Relaxed surfaces of CoNi3P2Si6 (R-3m)

Miller indices refer to the conventional cell with roughly a = 7.5 Å, c = 9.2 Å. A slab's termination, or an adsorbate's site, needn't be the most stable one. Unless it was free, the lattice is the bulk crystal's, which may come from another functional.

A (0001) slab (4 Co, 12 Ni, 8 P and 24 Si atoms), relaxed in r2SCAN:
48
Lattice="7.6155 0 0 3.8077 6.5952 0 0 0 24.9926" pbc="T T F"
P 0 0 7.076
Si 5.795 3.346 7.161
Si 9.436 3.346 7.161
Si 7.615 6.499 7.161
Ni 1.917 1.107 7.843
Ni 5.698 1.107 7.843
Ni 3.808 4.382 7.843
Co 7.615 4.397 8.072
P 3.808 2.198 8.578
Si 7.615 2.164 8.586
Si 5.682 5.513 8.586
Si 9.549 5.513 8.586
Si 1.919 1.108 10.138
Si 5.696 1.108 10.138
Si 3.808 4.379 10.138
P 7.615 4.397 10.252
Co 3.808 2.198 10.869
Ni 7.615 2.156 10.966
Ni 5.675 5.517 10.966
Ni 9.556 5.517 10.966
Si 3.808 0.027 11.69
Si 1.927 3.284 11.69
Si 5.689 3.284 11.69
P 0 0 11.829
P 3.808 2.198 13.164
Si 7.615 2.172 13.303
Si 5.689 5.509 13.303
Si 9.542 5.509 13.303
Ni 3.808 0.043 14.027
Ni 1.941 3.276 14.027
Ni 5.675 3.276 14.027
Co 0 0 14.124
P 7.615 4.397 14.741
Si 1.889 1.09 14.855
Si 5.727 1.09 14.855
Si 3.808 4.414 14.855
P 0 0 16.415
Si 3.808 0.034 16.406
Si 1.933 3.281 16.406
Si 5.682 3.281 16.406
Co 7.615 4.397 16.921
Ni 1.891 1.092 17.15
Ni 5.725 1.092 17.15
Ni 3.808 4.412 17.15
Si 7.615 2.295 17.832
Si 5.795 5.448 17.832
Si 9.436 5.448 17.832
P 3.808 2.198 17.917

A (02-21) slab (4 Co, 12 Ni, 8 P and 24 Si atoms), relaxed in r2SCAN:
48
Lattice="7.6155 0 0 -3.8077 6.5986 0 0 0 24.9291" pbc="T T F"
Si 0 0.076 7.094
P 3.808 0.075 7.089
Si -1.872 3.277 7.142
Si 1.872 3.277 7.142
Ni -1.915 5.511 7.819
Ni 1.915 5.511 7.819
Co 3.808 2.267 7.871
Ni 0 2.204 7.985
P 3.808 4.421 8.507
Si 1.955 1.101 8.551
Si 5.661 1.101 8.551
Si 0 4.452 8.568
Si 3.808 2.24 10.099
Si -1.879 5.53 10.115
Si 1.879 5.53 10.115
P 0 2.261 10.244
Ni 3.808 4.451 10.812
Ni 1.949 1.114 10.939
Ni 5.667 1.114 10.939
Co 0 4.471 10.939
Si 0 0.029 11.682
Si -1.907 3.345 11.655
Si 1.907 3.345 11.655
P 0 6.588 11.749
Si 0 4.375 13.247
P 3.808 4.416 13.18
Si 1.907 1.059 13.274
Si 5.709 1.059 13.274
Ni 1.949 3.291 13.99
Ni 5.667 3.291 13.99
Co 3.808 6.532 13.99
Ni 0 6.552 14.117
P 0 2.144 14.685
Si 3.808 2.165 14.83
Si -1.928 5.473 14.814
Si 1.928 5.473 14.814
Si 1.955 3.303 16.378
Si 5.661 3.303 16.378
P 0 6.582 16.422
Si 3.808 6.551 16.361
Ni 0 2.201 16.944
Co 3.808 2.138 17.058
Ni -1.893 5.492 17.11
Ni 1.893 5.492 17.11
Si 1.872 1.127 17.787
Si 5.744 1.127 17.787
Si 0 4.328 17.835
P 3.808 4.33 17.84

A (01-12) slab (3 Co, 9 Ni, 6 P and 18 Si atoms), relaxed in r2SCAN with the first 12 atoms held:
36
Lattice="5.386 0 0 0 7.6155 0 0 0 23.58" pbc="T T F"
P 1.325 3.808 10.819
Si 4.053 3.808 10.844
Si 1.34 0 10.863
P 4.067 0 10.888
Ni 2.696 1.904 10.854
Ni 2.696 5.712 10.854
Co 0.004 0 12.758
Si 1.344 1.892 12.761
Si 4.05 1.892 12.756
Ni 0.004 3.808 12.758
Si 1.344 5.723 12.761
Si 4.05 5.723 12.756
Si 4.127 0 7.026
Si 1.267 3.808 7.021
P 1.282 0 7.075
Ni 2.678 1.89 7.118
P 4.067 3.808 7.091
Ni 2.678 5.725 7.118
Si 1.338 1.903 8.914
Si 4.042 1.939 8.899
Si 1.338 5.712 8.914
Si 4.042 5.676 8.899
Ni 5.369 0 9.036
Co 0.021 3.808 9.037
Ni 2.698 1.893 14.586
Ni 2.698 5.723 14.586
P 1.339 0 14.653
Si 4.079 0 14.705
Si 1.333 3.808 14.71
P 4.04 3.808 14.707
Co 5.337 3.808 16.429
Ni 0.077 0 16.491
Si 3.993 1.87 16.591
Si 1.416 1.963 16.61
Si 1.416 5.653 16.61
Si 3.993 5.745 16.591

A (11-20) slab (3 Co, 9 Ni, 6 P and 18 Si atoms), relaxed in r2SCAN with the first 12 atoms held:
36
Lattice="5.386 0 0 0.0041 7.6184 0 0 0 23.5511" pbc="T T F"
Co 0 0 10.818
P 1.323 1.87 10.818
Si 4.051 1.895 10.818
Ni 0.002 3.809 10.818
Si 1.34 5.723 10.818
P 4.067 5.748 10.818
Si 1.34 0.002 12.71
Ni 2.694 1.905 12.722
Si 1.342 3.812 12.733
Si 4.048 3.807 12.733
Ni 2.696 5.714 12.722
Si 4.05 7.616 12.71
Si 1.407 1.924 7.003
P 4.015 1.923 7.036
P 1.375 5.695 7.036
Si 3.983 5.694 7.003
Ni 0 0 7.072
Co 0.002 3.809 7.116
Si 4.052 0.018 8.882
Si 1.333 3.829 8.867
Si 4.057 3.789 8.867
Si 1.338 7.6 8.882
Ni 2.68 1.902 8.997
Ni 2.71 5.717 8.997
Co 0.002 3.809 14.547
Ni 0 0 14.559
P 4.068 1.94 14.645
P 1.322 5.678 14.645
Si 1.351 1.919 14.674
Si 4.04 5.699 14.674
Ni 2.752 1.899 16.432
Ni 2.638 5.72 16.432
Si 1.264 0.054 16.602
Si 1.271 3.763 16.576
Si 4.119 3.856 16.576
Si 4.126 7.564 16.602

A (01-15) slab (6 Co, 18 Ni, 12 P and 36 Si atoms), relaxed in r2SCAN with the first 28 atoms held:
72
Lattice="7.6155 0 0 3.8077 11.4237 0 0 0 24.8365" pbc="T T F"
Si 1.916 5.072 10.643
Si 5.7 5.072 10.643
Si 3.808 10.778 10.648
P 7.615 10.779 10.602
Ni 1.904 0.637 11.092
Ni 5.712 0.637 11.092
Si 3.808 1.919 11.535
Si 5.7 7.625 11.541
Si 9.531 7.625 11.541
P 7.615 1.918 11.581
Co 3.808 8.887 11.99
Ni 7.615 8.887 11.99
P 3.808 4.433 12.398
Si 7.615 4.432 12.444
Si 5.7 10.15 12.439
Si 9.531 10.15 12.439
Ni 5.712 5.714 12.888
Ni 9.519 5.714 12.888
Si 1.892 1.279 13.336
Si 5.723 1.279 13.336
Si 3.808 6.996 13.331
P 7.615 6.995 13.377
Ni 3.808 2.541 13.786
Co 7.615 2.541 13.786
Si 1.892 3.804 14.235
Si 5.723 3.804 14.235
P 3.808 9.511 14.194
Si 7.615 9.51 14.24
P 7.616 0.623 7.19
Si 3.809 0.657 7.195
Ni 1.876 1.912 7.634
Ni 5.74 1.912 7.634
P 3.808 3.175 7.971
Si 7.616 3.266 7.973
Si 5.801 8.92 8.052
Si 9.433 8.92 8.052
Ni 3.809 10.048 8.449
Co 7.617 10.211 8.532
Si 3.808 5.624 8.798
P 7.616 5.613 8.827
Si 5.665 11.4 8.807
Si 9.569 11.4 8.808
Ni 5.732 6.939 9.303
Ni 9.499 6.939 9.302
Si 1.94 2.575 9.745
Si 5.676 2.575 9.745
Si 7.616 8.24 9.722
P 3.808 8.199 9.758
Co 3.808 3.801 10.275
Ni 7.615 3.772 10.288
Ni 5.693 10.794 14.582
Ni 9.538 10.794 14.582
P 3.807 0.569 15.074
Si 7.615 0.63 15.117
Si 5.681 6.393 15.19
Si 9.549 6.394 15.19
Co 7.615 7.648 15.499
Ni 3.808 7.716 15.574
P 7.614 3.207 16.012
Si 3.806 3.179 16.058
Si 5.786 8.959 16.115
Si 9.443 8.959 16.116
Ni 1.901 4.448 16.434
Ni 5.711 4.447 16.434
Si 7.614 5.77 16.822
P 3.806 5.712 16.871
Si 5.67 11.333 16.919
Si 9.559 11.333 16.92
Co 3.807 1.173 17.088
Ni 7.614 1.278 17.228
Si 1.953 2.395 17.674
Si 5.66 2.395 17.675

A (01-11) slab (6 Co, 18 Ni, 12 P and 36 Si atoms), relaxed in r2SCAN with the first 28 atoms held:
72
Lattice="7.6155 0 0 -3.8077 11.4276 0 0 0 24.7996" pbc="T T F"
Si 3.808 0.644 10.601
P 0 0.673 10.637
Si -1.892 6.357 10.608
Si 1.892 6.357 10.608
Ni -1.904 10.796 11.062
Ni 1.904 10.796 11.062
Si 1.892 3.807 11.515
Si 5.723 3.807 11.515
P 0 9.492 11.486
Si 3.808 9.52 11.523
Co 0 2.543 11.959
Ni 3.808 2.543 11.959
Si 1.892 1.279 12.404
Si 5.723 1.279 12.404
Si 0 6.994 12.396
P 3.808 7.022 12.433
Ni -1.904 5.718 12.857
Ni 1.904 5.718 12.857
P 0 4.414 13.281
Si 3.808 4.442 13.318
Si -1.916 10.157 13.31
Si 1.916 10.157 13.31
Ni 0 8.893 13.755
Co 3.808 8.893 13.755
Si 0 1.916 14.191
P 3.808 1.944 14.228
Si -1.916 7.629 14.199
Si 1.916 7.629 14.199
Si 3.807 10.773 7.135
P 0 10.807 7.178
Ni -1.888 9.507 7.606
Ni 1.889 9.506 7.604
Si 0.001 8.178 7.95
P 3.808 8.247 7.922
Si 1.88 2.5 8.042
Si 5.736 2.499 8.041
Ni 0 1.239 8.473
Co 3.809 1.352 8.477
Si 3.808 5.795 8.741
Si 1.955 0.018 8.774
Si 5.663 0.017 8.773
P 0 5.834 8.821
Ni 1.898 4.486 9.277
Ni 5.718 4.486 9.277
Si 0 3.198 9.706
P 3.808 3.224 9.697
Si -1.896 8.86 9.721
Si 1.896 8.859 9.721
Ni 3.808 7.634 10.223
Co 0 7.658 10.267
Ni 1.92 0.644 14.55
Ni 5.695 0.645 14.55
P 3.807 10.837 15.006
Si 0 10.819 15.094
Si 1.944 5.044 15.164
Si 5.671 5.044 15.163
Co 3.808 3.74 15.503
Ni 0 3.771 15.527
P -0.001 8.226 16.01
Si 3.806 8.268 16.015
Si 1.884 2.47 16.075
Si 5.731 2.47 16.075
Ni -1.914 6.994 16.399
Ni 1.911 6.994 16.4
Si -0.001 5.704 16.823
P 3.807 5.679 16.781
Si 1.985 0.096 16.902
Si 5.63 0.095 16.901
Co 0 10.105 17.132
Ni 3.808 10.314 17.101
Si -1.939 9.041 17.643
Si 1.94 9.041 17.642

A (01-12) slab (6 Co, 18 Ni, 12 P and 36 Si atoms), relaxed in r2SCAN:
72
Lattice="7.6155 0 0 0 10.772 0 0 0 25.5168" pbc="T T F"
P 0 9.367 7.137
Si 0 6.791 7.201
P 3.808 6.804 7.178
Ni 1.9 8.083 7.208
Ni 5.715 8.083 7.208
Si 3.808 9.341 7.269
Si 1.988 1.446 8.906
Si 5.627 1.446 8.906
Si 1.885 3.915 8.905
Si 5.731 3.915 8.905
Si 1.946 6.622 8.922
Si 5.67 6.622 8.922
Si 1.859 9.523 8.936
Si 5.756 9.523 8.936
Ni 0 0.129 8.982
Ni 0 5.309 8.993
Co 3.808 5.281 9.032
Co 3.808 10.766 9.074
Si 3.808 1.357 10.846
P 3.808 4.004 10.825
Si 3.808 6.687 10.803
Ni 1.898 8.073 10.786
Ni 5.718 8.073 10.786
P 3.808 9.442 10.849
Si 0 9.468 10.835
P 0 1.352 10.863
Si 0 4.028 10.855
P 0 6.66 10.882
Ni 1.903 2.69 10.976
Ni 5.713 2.69 10.976
Si 1.885 6.713 12.7
Si 5.73 6.713 12.7
Si 1.889 9.431 12.702
Si 5.727 9.431 12.702
Si 1.889 1.333 12.815
Si 5.727 1.333 12.815
Si 1.885 4.05 12.817
Si 5.73 4.05 12.817
Co 0 5.382 12.758
Ni 3.808 5.382 12.758
Co 0 10.768 12.758
Ni 3.808 10.768 12.758
Ni 1.903 8.074 14.541
Ni 5.713 8.074 14.541
P 0 4.104 14.635
Si 0 1.296 14.682
P 3.808 1.322 14.667
Ni 1.898 2.691 14.731
Ni 5.718 2.691 14.731
Si 3.808 4.077 14.714
Si 0 6.736 14.662
P 3.808 6.76 14.692
P 0 9.412 14.654
Si 3.808 9.407 14.671
Co 3.808 10.77 16.443
Ni 0 5.455 16.524
Co 3.808 5.483 16.485
Ni 0 10.635 16.535
Si 1.859 1.241 16.581
Si 5.756 1.241 16.581
Si 1.946 4.142 16.595
Si 5.67 4.142 16.595
Si 1.885 6.848 16.612
Si 5.731 6.848 16.612
Si 1.988 9.318 16.611
Si 5.627 9.318 16.611
Si 3.808 1.422 18.247
Ni 1.9 2.681 18.309
Ni 5.715 2.681 18.309
Si 0 3.973 18.316
P 3.808 3.96 18.338
P 0 1.397 18.379
